Relaxed structures: Ba3Au on amorphous Al2O3

The learned potential PET-MAD made the oxide and the electrode by melting and quenching. DFT then relaxed the atoms toward forces of 0.1 eV/Å.

A periodic stack of oxide and electrode (Al58Au6Ba17O87), relaxed in r2SCAN:
168
Lattice="10.5 0 0 0 10.5 0 0 0 27.011" pbc="T T T"
O 8.491 2.295 0.027
O 8.611 5.667 0.166
O 0.341 6.663 0.212
O 3.952 10.18 0.188
Al 1.209 2.904 0.384
O 6.046 6.608 0.43
O 8.381 8.233 0.446
Al 7.925 10.037 0.442
Al 4.271 1.271 0.626
O 3 2.525 0.587
O 10.269 3.903 0.837
O 1.408 9.354 0.974
Al 4.674 5.707 1.075
O 0.584 1.385 1.324
O 3.032 6.213 1.395
Al 6.987 7.703 1.393
Al 9.981 5.53 1.486
O 6.431 9.308 1.492
Al 8.614 2.243 1.823
O 8.039 0.561 1.92
O 5.314 1.308 2.037
O 7.274 3.342 2.377
O 5.325 4.983 2.502
Al 1.536 9.371 2.711
O 0.662 6.043 2.753
Al 6.416 10.487 2.789
Al 7.177 5.064 3.03
O 8.917 5.397 3.005
Al 2.329 6.372 2.979
O 6.946 6.966 2.998
Al 0.504 1.18 3.101
O 9.693 2.41 3.24
Al 5.913 2.504 3.18
O 10.418 9.922 3.341
O 2.212 0.381 3.363
O 2.27 8.024 3.637
O 2.887 5.092 4.033
O 5.624 9.326 4.107
O 6.66 1.213 4.163
O 4.616 3.095 4.215
Al 4.704 4.894 4.172
Al 10.101 6.022 4.204
Al 6.205 7.665 4.431
O 6.614 4.649 4.686
O 4.846 6.567 4.849
O 0.856 1.822 4.94
Al 10 2.951 4.908
O 10.454 7.574 5.033
Al 10.002 9.346 4.979
Al 2.082 0.598 5.137
O 0.266 4.591 5.157
Al 1.849 8.066 5.46
Al 2.043 4.782 5.599
Al 4.827 9.919 5.626
O 8.535 10.081 5.586
O 3.74 0.868 5.722
O 1.161 9.69 5.742
Al 7.406 1.05 5.772
O 8.503 2.623 5.824
Al 4.377 2.542 5.875
O 7.035 7.693 5.982
Al 7.198 3.841 6.148
O 3.648 8.66 6.08
O 2.329 6.478 6.223
O 3.204 3.745 6.433
Al 4.06 6.971 6.4
O 6.032 2.534 6.56
O 6.22 10.322 6.666
Al 7.656 9.156 7.087
O 7.586 5.014 7.356
Al 6.798 6.578 7.412
O 5.035 6.405 7.701
O 7.352 7.882 8.45
Ba 3.546 4.367 9.04
Ba 5.915 1.136 9.315
Ba 8.945 3.928 9.459
Ba 9.499 8.31 9.914
Ba 5.376 7.485 10.426
Au 6.153 4.258 11.048
Ba 2.177 10.266 12.433
Ba 1.717 5.756 12.732
Ba 7.521 10.232 13.143
Au 10.162 8.314 13.298
Ba 7.878 5.822 13.441
Ba 4.862 2.8 13.834
Ba 10.297 2.168 14.874
Au 2.531 4.205 15.437
Au 1.189 9.642 15.424
Ba 4.114 7.894 15.652
Au 5.924 0.299 15.912
Ba 0.356 5.508 17.249
Ba 2.653 1.43 17.434
Ba 8.743 9.433 17.446
Ba 7.048 2.942 17.745
Au 10.062 2.347 18.487
O 1.676 5.995 19.419
O 9.482 7.398 19.543
O 7.585 4.509 19.84
O 4.607 4.56 19.792
O 7.666 9.534 20.009
O 5.875 1.842 20.096
O 6.402 7.143 20.225
Al 6.207 5.386 20.314
Al 3.131 5.539 20.273
Al 0.298 6.557 20.394
Al 9.114 3.816 20.481
Al 8.077 7.875 20.499
Al 6.608 0.315 20.69
Al 5.07 3.142 20.927
Ba 10.282 0.347 21.061
O 10.129 5.14 21.24
O 3.701 7.008 21.158
Al 5.12 8.058 21.204
O 5.055 9.876 21.279
O 0.905 7.537 21.722
O 7.691 0.862 21.921
O 2.595 4.846 21.857
O 5.777 4.602 21.956
O 3.971 2.282 22.074
O 8.568 7.557 22.233
Al 3.93 0.405 22.284
O 8.865 3.421 22.331
O 2.234 0.231 22.626
Al 2.305 6.604 22.645
O 5.899 7.523 22.699
Al 2.678 3.389 22.853
Al 10.253 4.521 22.989
Al 8.019 2.079 23.064
Al 10.18 7.475 23.145
O 0.977 3.107 23.205
Al 5.45 5.845 23.17
O 0.676 5.994 23.59
O 2.631 8.178 23.592
O 10.43 9.261 23.599
Al 7.461 7.607 23.71
O 3.841 6.024 23.845
Al 1.671 9.62 23.834
O 4.81 0.391 23.903
O 9.344 1.242 24.019
O 6.707 2.283 24.235
O 7.514 9.364 24.186
Al 4.952 2.083 24.349
O 3.565 3.185 24.415
O 6.66 6.074 24.478
Al 0.048 2.44 24.566
Al 9.125 10.043 24.584
O 9.067 7.346 24.716
Al 3.818 7.545 24.726
O 9.669 3.937 24.859
Al 5.964 9.897 24.939
O 5.164 8.431 25.234
O 1.686 9.961 25.562
O 0.845 1.874 25.968
Al 6.927 2.181 26.104
O 7.103 3.961 26.149
Al 6.327 5.468 26.082
O 6.834 0.337 26.212
O 5.042 2.19 26.206
Al 3.544 3.565 26.188
O 2.828 7.472 26.189
O 9.48 10.184 26.334
Al 9.319 7.137 26.431
Al 8.893 4.002 26.471
O 1.981 4.433 26.457
O 4.634 4.904 26.521
Al 2.693 9.15 26.78
Al 0.594 0.255 26.871
Al 1.962 6.122 26.898

A periodic stack of oxide and electrode (Al58Au6Ba17O87), relaxed in r2SCAN:
168
Lattice="10.5 0 0 0 10.5 0 0 0 25.8625" pbc="T T T"
O 6.96 7.767 0.292
O 2.174 9.963 0.509
O 2.089 1.976 0.617
Al 8.405 1.426 0.701
Al 2.192 7.904 0.869
Al 0.277 9.864 0.852
O 9.63 2.914 0.968
O 4.029 7.97 0.995
O 5.121 3.641 1.235
Al 1.531 4.818 1.421
Al 6.479 4.816 1.394
O 0.601 8.299 1.743
Al 2.239 0.828 1.903
O 2.186 6.395 1.912
O 10.42 5.187 2.111
O 5.892 6.312 2.056
Al 7.215 7.547 2.072
O 8.351 0.791 2.296
O 0.627 0.407 2.404
Al 9.332 3.817 2.424
O 2.644 4.112 2.582
O 7.58 4.172 2.621
Al 4.161 3.263 2.709
Al 0.044 6.908 2.71
Al 4.569 7.772 2.695
O 3.608 1.522 2.91
O 8.734 7.219 3.017
O 6.154 8.576 3.065
Al 9.686 0.901 3.388
O 9.824 2.705 3.732
Al 2.536 5.609 3.676
O 3.674 9.286 3.662
O 3.975 6.621 3.958
O 5.13 3.816 4.119
Al 4.187 0.461 4.185
O 1.057 6.524 4.179
Al 6.953 4.368 4.332
O 5.899 0.391 4.703
Al 6.287 9.167 4.738
O 9.61 0.023 4.842
O 8.837 5.034 4.812
O 6.684 6.104 4.803
Al 8.39 6.826 4.859
O 2.566 4.416 5.051
O 7.505 2.934 5.345
Al 9.264 3.383 5.271
Al 5.096 6.543 5.36
O 7.708 8.513 5.398
Al 3.317 8.978 5.465
O 3.293 0.266 5.721
O 4.998 8.304 5.734
O 9.805 7.557 5.811
Al 4.112 3.822 5.851
Al 0.912 6.918 5.915
Al 6.51 1.59 5.969
Al 9.23 9.289 5.963
O 4.932 2.291 6.316
O 2.178 8.055 6.346
Al 1.477 4.014 6.412
O 10.421 3.254 6.518
O 4.65 5.36 6.524
O 1.123 5.612 7.074
Al 3.551 1.411 7.25
O 2.806 3.124 7.156
O 7.212 0.736 7.29
O 9.565 9.828 7.582
Al 8.714 0.731 8.278
Ba 3.322 6.437 8.44
Ba 9.672 4.447 8.902
Ba 1.05 9.601 9.194
Ba 5.817 10.142 9.567
Ba 3.006 3.098 10.457
Au 1.152 6.297 10.882
Ba 9.409 0.699 12.344
Ba 8.531 7.374 12.311
Au 1.105 8.678 12.581
Ba 4.072 7.008 12.735
Au 6.286 9.812 12.883
Ba 6.705 3.397 13.34
Ba 0.707 4.504 13.636
Au 3.669 3.707 13.671
Ba 3.295 0.514 13.806
Au 6.529 6.302 14.802
Ba 0.967 8.58 16.061
Ba 6.475 9.248 16.486
Au 1.052 5.455 16.724
Ba 4.226 4.71 16.854
Ba 0.328 2.064 17.076
Ba 8.396 4.975 17.07
Al 3.188 10.488 17.97
O 1.472 10.16 18.377
O 3.823 1.586 18.809
O 7.469 8.725 18.754
O 6.914 0.853 19.096
O 9.423 0.889 19.177
Al 8.174 2.284 19.177
O 9.525 3.581 19.183
O 4.401 9.714 19.268
O 4.09 4.209 19.475
Al 7.189 7.123 19.544
Al 5.227 0.789 19.558
O 1.331 2.054 19.604
Al 8.225 10.049 19.6
Al 0.541 0.203 19.786
O 5.252 6.988 19.817
Al 2.998 2.802 19.858
Ba 0.103 6.624 19.952
Al 4.212 8.316 20.343
O 9.862 9.264 20.303
Al 0.29 3.312 20.364
Al 5.119 5.288 20.368
O 1.659 4.468 20.48
O 6.803 5.051 20.566
O 2.515 8.003 20.676
O 7.874 2.507 21.095
O 5.331 1.35 21.212
O 7.809 7.586 21.257
O 7.686 10.14 21.351
O 1.318 0.031 21.467
Al 7.885 4.228 21.611
O 3.283 2.803 21.706
O 9.549 4.817 21.723
Al 7.002 1.156 21.839
Al 2.781 4.495 21.836
O 5.074 8.733 21.94
Al 1.605 8.81 21.938
O 0.293 2.645 22.021
O 4.381 5.294 22.045
Al 9.078 9.04 21.966
Al 6.671 8.06 22.508
O 0.091 8.037 22.554
Al 0.582 1.069 22.722
Al 4.53 1.961 22.722
O 9.636 0.086 23.045
Al 0.051 4.152 22.986
O 1.7 4.984 23.165
Al 4.051 9.392 23.246
O 7.144 4.287 23.273
O 6.246 1.137 23.449
O 2.518 8.718 23.386
O 3.67 0.604 23.519
Al 5.399 5.097 23.557
O 8.007 8.669 23.608
O 6.298 6.758 23.753
O 4.775 3.361 24.043
O 1.371 1.561 24.213
Al 0.138 7.528 24.307
O 9.746 3.415 24.368
O 9.4 6.309 24.452
O 5.157 9.08 24.598
Al 8.958 10.024 24.587
Al 2.436 5.546 24.715
Al 8.085 3.909 24.776
O 4.214 5.956 24.83
Al 7.806 6.873 24.826
Al 5.972 0.142 24.904
Al 2.801 0.907 25.132
O 1.628 7.048 25.217
O 10.096 8.872 25.318
Al 5.164 7.495 25.488
O 7.573 0.067 25.572
Al 0.454 2.476 25.571
Al 5.396 2.706 25.6
O 7.203 2.631 25.716
O 1.583 4.307 25.657
O 9.947 0.751 25.777
O 4.691 1.103 25.775
O 7.36 5.223 25.762

A periodic stack of oxide and electrode (Al58Au6Ba17O87), relaxed in r2SCAN:
168
Lattice="10.5 0 0 0 10.5 0 0 0 26.7063" pbc="T T T"
O 2.465 9.439 0.01
O 3.71 2.018 0.069
O 8.922 8.692 0.344
O 1.04 1.15 0.543
O 6.457 0.552 0.615
O 8.68 2.308 0.723
O 6.222 7.843 0.662
Al 7.15 9.34 0.663
Al 6.931 6.286 0.876
Al 9.913 7.435 1.048
Al 10.23 1.909 1.426
Al 2.551 1.829 1.507
Al 3.892 6.453 1.496
O 5.423 5.415 1.583
Al 2.384 9.112 1.72
O 8.457 6.608 1.867
Al 7.536 1.312 1.982
O 0.923 7.988 1.963
O 3.56 3.143 2.24
O 3.681 8.049 2.441
O 7.5 9.951 2.409
O 2.705 0.243 2.462
O 6.485 2.643 2.478
Al 5.227 3.795 2.501
O 1.074 2.534 2.62
O 2.635 5.621 2.555
O 9.328 1.295 2.843
Al 1.47 6.777 3.239
O 10.434 5.966 3.506
Al 2.799 4.008 3.624
Al 8.688 6.336 3.554
Al 0.079 1.763 3.952
O 4.579 4.479 4.077
Al 7.384 9.385 4.053
Al 2.753 0.637 4.189
Al 4.065 8.232 4.241
O 8.353 4.816 4.432
O 8.52 7.92 4.358
O 5.927 8.393 4.433
O 2.104 7.772 4.56
O 3.167 2.281 4.667
O 1.058 0.501 4.8
O 1.722 4.767 4.945
Al 10.308 4.852 4.918
O 3.801 9.92 4.899
O 7.618 0.234 5.136
O 10.3 3.037 5.083
Al 4.713 5.298 5.602
O 4.306 6.985 5.572
Al 7.343 4.119 5.739
O 6.07 2.745 5.825
Al 4.291 2.544 6.014
Al 9.07 7.71 6.037
O 6.367 5.596 6.132
Al 6.005 7.599 6.081
O 9.819 6.101 6.16
Al 1.637 7.817 6.272
O 0.011 8.679 6.349
Al 7.253 1.394 6.36
Al 0.743 10.299 6.441
O 8.336 2.918 6.724
O 3.761 4.181 6.654
Al 2.051 4.777 6.724
Al 3.948 10.025 6.703
Al 10.126 2.69 6.828
O 7.562 8.057 6.898
O 2.272 9.413 6.973
O 4.107 1.205 7.121
O 5.188 8.871 7.215
O 10.427 1.042 7.306
O 1.975 6.453 7.32
O 0.726 3.897 7.449
O 7.012 0.536 7.874
Al 6.73 9.259 8.24
Ba 9.948 5.795 8.807
Ba 3.38 7.286 9.514
Ba 9.079 0.666 9.604
Ba 4.966 2.081 9.644
Au 8.407 3.861 10.783
Ba 6.836 6.85 10.946
Au 4.11 4.772 11.696
Ba 0.844 4.028 12.227
Ba 1.291 10.056 12.65
Au 9.057 1.604 12.671
Ba 6.48 10.022 13.444
Ba 6.729 3.913 13.468
Ba 3.633 6.836 14.322
Ba 9.287 7.17 14.421
Ba 3.303 2.467 14.902
Au 3.371 9.858 15.168
Ba 9.07 1.955 15.965
Au 8.221 5.17 16.439
Au 8.335 9.409 16.765
Ba 1.01 8.964 17.492
Ba 5.393 10.102 17.689
Ba 5.45 5.23 18.15
Al 8.348 7.269 18.093
Ba 0.307 4.948 18.321
O 9.236 1.88 18.506
Al 8.775 0.198 19.039
O 6.956 6.983 19.201
O 9.785 7.283 19.239
Al 8.457 2.704 19.846
O 6.979 3.666 19.761
O 2.57 9.58 19.768
O 10.226 9.922 19.924
O 3.788 6.619 20.179
O 5.134 1.337 20.348
O 5.377 9.097 20.335
O 7.799 1.101 20.442
O 1.735 1.854 20.417
Al 1.264 0.039 20.494
O 9.796 3.6 20.542
Al 3.677 8.392 20.47
O 4.055 3.687 20.649
Al 6.662 7.873 20.629
Al 3.491 1.929 20.765
Al 5.796 2.964 20.759
Al 9.591 8.233 20.753
Al 6.506 0.005 21.042
O 7.937 9.037 20.976
Al 3.344 5.275 21.238
Al 0.799 3.231 21.262
O 1.504 4.977 21.371
O 8.938 6.579 21.785
O 0.579 7.813 21.911
Al 0.135 6.106 22.2
O 3.362 8.256 22.212
O 1.22 10.312 22.215
O 6.277 7.411 22.327
O 3.457 1.433 22.47
O 5.952 2.908 22.502
O 6.009 0.092 22.74
O 4.278 5.548 22.801
O 0.845 2.656 22.905
Al 4.626 7.303 23.04
Al 1.751 8.704 23.012
Al 7.716 6.596 23.085
Al 1.92 1.026 23.284
Al 5.01 1.61 23.373
Al 5.49 4.302 23.569
O 6.932 5.225 23.771
O 0.051 5.366 23.793
O 4.29 3.186 24.298
Al 0.478 3.67 24.339
Al 5.908 9.741 24.329
O 2.417 9.877 24.297
O 2.03 7.389 24.4
O 8.686 7.235 24.492
O 4.765 8.319 24.518
O 5.046 0.67 24.905
O 1.765 1.721 24.919
O 10.394 9.838 25.062
O 9.486 3.772 25.276
Al 9.275 5.668 25.282
Al 8.97 8.887 25.27
O 7.33 9.517 25.272
Al 2.999 2.917 25.423
O 1.882 4.328 25.38
Al 3.151 8.452 25.378
Al 1.726 6.13 25.649
Al 1.328 0.084 25.757
O 6.452 2.932 25.812
Al 8.017 3.458 26.249
Al 5.471 1.609 26.345
O 0.075 6.386 26.412
O 7.883 5.267 26.462
O 3.128 6.792 26.61

A periodic stack of oxide and electrode (Al58Au6Ba17O87), relaxed in r2SCAN:
168
Lattice="10.5 0 0 0 10.5 0 0 0 26.3745" pbc="T T T"
Al 4.22 2.067 0.01
O 7.967 0.391 0.166
O 7.687 3.056 0.18
Al 4.585 5.087 0.654
Al 7.424 6.957 0.679
O 5.658 6.433 0.871
O 5.052 3.353 0.988
O 2.89 5.495 1.005
Al 1.986 7.557 1.199
O 3.624 8.511 1.236
O 4.364 0.731 1.257
Al 0.558 2.159 1.322
O 0.407 6.474 1.294
Al 2.771 10.188 1.324
O 1.199 3.761 1.474
Al 6.7 3.186 1.712
O 6.744 8.518 1.675
Al 8.297 0.694 1.855
O 1.321 9.18 1.886
O 1.932 1.231 2.047
Al 5.102 7.995 2.123
O 8.275 6.756 2.275
O 6.795 1.494 2.41
O 9.647 1.814 2.355
O 9.024 9.728 2.437
Al 1.847 5.116 2.513
Al 5.231 0.715 2.834
O 6.76 4.459 2.833
Al 9.902 6.31 2.759
O 2.28 6.842 2.915
Al 7.983 8.396 2.95
Al 0.135 9.301 3.168
Al 2.623 2.33 3.283
O 3.061 4.064 3.414
O 5.092 9.525 3.353
O 0.373 5.143 3.7
O 4.953 6.879 3.659
O 9.89 7.792 3.806
O 4.159 1.685 3.882
Al 10.138 1.558 4.046
Al 6.451 5.598 4.111
Al 3.202 7.163 4.341
O 1.224 2.289 4.372
O 0.149 10.423 4.484
O 7.5 8.686 4.65
O 8.689 1.385 4.983
Al 3.765 4.421 5.047
O 7.849 6.153 5.032
Al 5.879 9.355 4.978
O 2.164 8.45 5.079
O 5.997 0.591 5.303
O 5.482 4.684 5.324
Al 0.842 5.195 5.448
O 2.657 5.766 5.403
Al 8.916 7.496 5.407
Al 4.518 1.645 5.729
Al 9.512 0.125 6.128
Al 1.671 2.191 6.127
O 3.293 3.069 6.051
O 0.016 6.575 6.124
O 4.668 8.715 6.106
Al 7.333 1.614 6.207
O 3.033 0.694 6.259
Al 3.075 9.448 6.277
Al 0.872 8.095 6.375
O 9.755 8.862 6.379
O 0.649 3.761 6.452
O 5.756 2.443 6.817
O 8.136 3.238 6.797
O 0.247 1.303 6.875
Al 6.502 4.175 6.907
O 8.126 0.412 7.245
Al 9.842 2.975 7.544
O 2.014 8.772 7.556
Ba 4.613 7.479 8.59
Ba 4.068 3.178 9.127
Ba 1.014 0.059 9.3
Ba 7.53 0.631 9.692
Ba 7.945 5.127 9.906
Au 10.261 3.019 10.138
Au 6.844 7.978 11.007
Ba 1.014 5.943 11.731
Au 5.351 2.518 12.252
Ba 4.799 9.798 12.588
Ba 1.862 2.126 12.802
Ba 5.202 5.634 13.041
Ba 8.601 2.861 13.481
Ba 8.748 8.961 13.542
Au 9.971 5.984 14.586
Au 0.255 0.749 15.217
Ba 1.964 8.09 15.472
Ba 4.874 1.978 15.748
Au 6.066 9.383 15.778
Ba 0.642 4.255 17.052
Ba 7.647 6.605 17.073
Ba 8.796 0.202 17.691
O 9.534 5.799 18.519
Al 0.351 7.314 18.653
Ba 4.774 8.84 18.791
O 9.559 8.526 19.062
O 0.315 0.954 19.343
O 3.241 0.532 19.504
O 8.202 2.121 19.705
O 1.716 8.574 19.691
O 7.041 7.509 19.799
Al 1.593 10.366 19.799
O 0.025 3.752 20.228
Al 9.462 5.255 20.167
Al 9.859 2.089 20.256
O 5.218 3.057 20.295
O 0.797 6.207 20.327
Al 3.809 1.902 20.428
Al 8.471 8.381 20.412
Al 7.001 2.992 20.626
O 7.774 4.649 20.716
O 2.764 3.345 20.798
Al 2.068 7.391 21.035
Al 1.466 4.615 21.069
O 5.348 5.772 21.053
Al 7.064 6.301 21.133
Al 4.233 4.411 21.202
O 9.001 6.761 21.366
O 3.755 8.346 21.367
O 8.146 9.753 21.392
O 2.94 5.772 21.491
O 1.718 0.058 21.613
O 9.701 1.444 21.942
O 4.244 1 21.994
Al 4.72 7.051 22.137
Al 3.336 9.958 22.083
O 6.846 1.97 22.189
Al 8.105 0.669 22.357
O 6.521 7.384 22.534
O 0.406 4.858 22.562
O 1.191 7.754 22.598
Al 10.293 6.604 22.68
Al 0.612 0.807 22.754
O 4.729 3.736 22.882
Al 5.257 2.013 23.089
O 1.102 2.228 23.736
O 3.153 9.35 23.716
O 4.571 6.662 23.859
Al 0.194 3.777 23.96
O 8.117 0.494 24.152
Al 4.92 4.948 24.157
Al 1.505 8.609 24.217
O 0.696 10.245 24.165
O 9.807 6.838 24.273
Al 6.289 7.367 24.312
O 9.031 3.34 24.468
O 6.585 5.314 24.679
O 5.695 9.272 24.741
O 4.778 1.37 24.765
Al 4.165 10.1 24.947
Al 1.423 1.145 25.224
O 0.821 4.767 25.305
Al 7.357 9.751 25.306
Al 7.977 4.464 25.425
Al 8.66 1.763 25.484
O 3.901 4.494 25.456
O 7.537 7.963 25.514
O 1.425 7.657 25.735
Al 10.441 6.353 25.833
O 2.65 10.447 25.917
O 2.5 2.454 26.035
O 10.424 1.593 26.147
Al 2.184 4.219 26.258
O 8.695 5.74 26.365

A periodic stack of oxide and electrode (Al58Au6Ba17O87), relaxed in r2SCAN:
168
Lattice="10.5 0 0 0 10.5 0 0 0 25.6641" pbc="T T T"
O 7.503 8.469 0.035
Al 9.819 3.305 0.283
O 6.775 5.96 0.613
Al 10.47 6.376 0.713
O 1.673 6.386 0.946
O 8.924 1.867 0.974
O 1.13 3.239 0.955
O 4.323 1.632 1.197
O 6.396 3.411 1.171
O 3.861 4.543 1.2
Al 7.144 1.786 1.292
O 9.674 4.886 1.266
O 2.252 9.426 1.312
O 6.517 0.137 1.527
Al 9.76 0.358 1.486
Al 4.752 10.307 1.48
Al 7.107 8.955 1.723
O 10.321 7.807 1.827
O 5.336 8.501 1.848
Al 4.782 3.171 1.927
Al 2.677 5.527 2.093
O 0.711 0.978 2.167
Al 1.583 8.071 2.219
Al 6.79 5.942 2.416
O 8.669 9.805 2.586
Al 1.251 2.759 2.686
O 7.615 7.502 2.733
Al 2.174 0.143 2.823
O 2.921 7.125 2.893
Al 9.397 4.632 3.01
O 3.96 10.316 3.098
O 7.444 1.93 3.188
O 7.677 4.649 3.226
Al 4.562 7.639 3.201
O 5.28 6.01 3.326
Al 9.263 7.834 3.254
O 2.027 4.496 3.391
O 10.207 3.158 3.484
O 2.39 1.783 3.638
O 5.188 3.33 3.621
O 1.303 9.3 3.685
O 9.819 6.131 3.769
Al 7.893 0.408 3.926
Al 7.037 3.351 4.344
Al 4.715 4.683 4.694
Al 4.74 10.206 4.7
O 9.495 0.461 4.819
O 4.644 8.421 4.784
O 6.504 10.354 4.81
Al 9.884 2.221 5.002
O 9.661 8.238 4.999
Al 0.281 9.652 5.119
Al 2.129 4.9 5.217
Al 2.523 1.966 5.391
O 3.589 5.945 5.38
O 8.394 2.955 5.495
Al 9.841 6.426 5.513
O 6.179 4.455 5.621
O 3.284 3.553 5.665
O 3.533 0.496 5.811
O 0.863 2.302 5.894
O 0.801 5.648 6.074
Al 4.284 7.371 6.173
O 8.435 6.157 6.457
O 1.068 9.772 6.648
Ba 7.636 8.795 6.848
Al 6.812 5.5 7.035
O 5.789 6.989 6.954
O 3.31 8.27 7.266
Al 2.768 9.99 7.306
Ba 9.256 3.774 7.967
Ba 4.564 3.046 8.178
Ba 1.214 7.113 8.602
Ba 0.012 0.338 9.116
Ba 5.092 8.219 9.604
Au 3.039 0.357 9.724
Au 8.815 8.152 10.031
Au 8.785 2.235 11.118
Ba 5.574 1.84 11.962
Ba 1.469 2.6 12.043
Ba 8.594 5.491 12.095
Ba 1.715 8.772 12.274
Ba 8.35 9.597 12.875
Ba 4.311 5.804 13.441
Au 3.593 2.775 14.466
Au 9.989 7.326 14.564
Au 2.172 7.398 15.154
Ba 4.006 10.112 15.427
Ba 0.763 4.295 16.341
Ba 7.559 6.834 16.624
Ba 4.99 3.309 17.39
Ba 1.111 9.081 17.95
O 2.688 4.023 18.445
Al 8.365 4.259 18.7
Al 1.99 2.313 18.917
O 6.607 4.86 18.889
O 3.541 8.786 19.003
O 9.23 8.021 19.143
O 6.681 10.124 19.139
O 8.207 2.454 19.284
O 1.226 6.7 19.263
O 6.295 7.673 19.251
O 0.394 3.059 19.399
Al 2.404 5.413 19.444
Al 5.18 9.165 19.37
O 0.485 0.485 19.719
Al 7.75 8.729 19.691
Al 5.718 6.05 19.776
O 3.94 6.226 19.843
Al 7.086 1.216 19.934
Al 9.751 1.731 20.056
O 9.392 5.203 20.076
Al 10.153 6.821 20.075
O 5.557 1.796 20.453
O 8.529 0.419 20.721
O 2.67 1.656 20.745
Al 3.302 7.977 20.658
Al 0.064 4.122 20.957
O 1.772 4.734 21.038
Al 1.575 0.289 21.057
O 1.911 9.01 21.179
O 4.785 9.045 21.167
O 7.687 8.493 21.435
Al 4.214 2.026 21.518
O 6.16 5.858 21.536
O 9.956 2.593 21.621
O 10.399 7.246 21.88
O 4.327 3.818 21.972
Al 3.02 5.082 22.193
O 3.279 6.886 22.169
Al 8.378 10.041 22.245
Al 6.707 7.356 22.337
Al 5.996 4.315 22.488
O 0.725 0.094 22.61
O 7.277 3.095 22.59
Al 0.761 8.733 22.586
O 6.764 0.066 22.735
O 9.878 4.768 22.702
Al 5.183 9.811 22.731
O 4.394 0.962 23.02
Al 9.196 3.167 23.149
Al 9.443 6.367 23.196
O 9.435 9.072 23.307
O 8.844 1.195 23.511
Al 7.12 1.577 23.533
O 5.685 8.243 23.509
O 7.679 6.616 23.608
O 2.691 5.284 23.942
Al 3.147 7.076 23.941
Al 10.495 0.733 24.127
O 2.006 8.476 24.07
O 5.664 4.519 24.246
O 0.172 2.635 24.396
O 3.474 2.943 24.749
O 8.48 3.795 24.831
O 9.942 7.014 24.839
O 1.707 0.778 24.932
Al 4.524 1.453 24.919
O 6.307 1.673 25.038
Al 4.022 4.758 25.041
Al 6.238 7.254 25.022
Al 9.111 8.629 24.975
O 4.455 6.673 25.084
Al 1.826 2.523 25.156
Al 2.489 9.753 25.265
O 4.219 10.172 25.353
Al 6.955 4.387 25.461
O 9.942 10.085 25.573
